Relaxed crystal structures

TlCrS2 (Cm), relaxed in PBE:
{"group": "Cm", "cell": {"a": 16.676, "b": 3.586, "c": 6, "beta": 95.38}, "sites": [["Tl", "2a", 0, 0, 0], ["Tl", "2a", 0.4132, 0, 0.4843], ["Cr", "2a", 0.2061, 0, 0.406], ["Cr", "2a", 0.7124, 0, 0.9362], ["S", "2a", 0.1371, 0, 0.7428], ["S", "2a", 0.2929, 0, 0.1078], ["S", "2a", 0.6257, 0, 0.2334], ["S", "2a", 0.7827, 0, 0.6022]]}

NaCrS2 (R3m), relaxed in PBE:
{"group": "R3m", "cell": {"a": 3.551, "c": 19.934}, "sites": [["Cr", "3a", 0, 0, 0], ["Na", "3a", 0, 0, 0.1681], ["S", "3a", 0, 0, 0.3989], ["S", "3a", 0, 0, 0.6015]]}

Na2CrS2 (Cmc21), relaxed in PBE:
{"group": "Cmc2_1", "cell": {"a": 3.52, "b": 9.869, "c": 12.44}, "sites": [["Cr", "4a", 0, 0.1308, 0], ["S", "4a", 0, 0.6915, 0.125], ["S", "4a", 0, 0.5672, 0.8798], ["Na", "4a", 0, 0.409, 0.1519], ["Na", "4a", 0, 0.1487, 0.3181]]}

CrSiS3 (Cmce), relaxed in PBE:
{"group": "Cmce", "cell": {"a": 10.213, "b": 5.895, "c": 14.69}, "sites": [["Cr", "8d", 0.1668, 0, 0], ["Si", "8f", 0, 0.0002, 0.4246], ["S", "8f", 0, 0.1426, 0.1061], ["S", "16g", 0.1787, 0.1788, 0.3939]]}

LiCrS2 (P63mc), relaxed in PBE:
{"group": "P6_3mc", "cell": {"a": 3.464, "c": 12.044}, "sites": [["Cr", "2b", "1/3", "2/3", 0], ["Li", "2b", "1/3", "2/3", 0.7499], ["S", "2a", 0, 0, 0.1121], ["S", "2b", "1/3", "2/3", 0.3878]]}

NaCrS2 (P63mc), relaxed in PBE:
{"group": "P6_3mc", "cell": {"a": 3.558, "c": 13.139}, "sites": [["Cr", "2b", "1/3", "2/3", 0], ["Na", "2b", "1/3", "2/3", 0.7477], ["S", "2a", 0, 0, 0.0986], ["S", "2b", "1/3", "2/3", 0.4008]]}

AlCrS3 (C2), relaxed in PBE:
{"group": "C2", "cell": {"a": 6.074, "b": 10.334, "c": 6.007, "beta": 109.25}, "sites": [["Cr", "2a", 0, 0.3333, 0], ["Cr", "2a", 0, 0.6819, 0], ["Al", "2b", 0, 0.5013, 0.5], ["Al", "2b", 0, 0.8414, 0.5], ["S", "4c", 0.2716, 0.1802, 0.2529], ["S", "4c", 0.2231, 0.4986, 0.2512], ["S", "4c", 0.2519, 0.837, 0.2436]]}

K2CrS2 (Cmc21), relaxed in PBE:
{"group": "Cmc2_1", "cell": {"a": 3.664, "b": 11.872, "c": 12.11}, "sites": [["Cr", "4a", 0, 0.1267, 0], ["S", "4a", 0, 0.7045, 0.1087], ["S", "4a", 0, 0.5446, 0.8965], ["K", "4a", 0, 0.4175, 0.1395], ["K", "4a", 0, 0.1662, 0.3313]]}
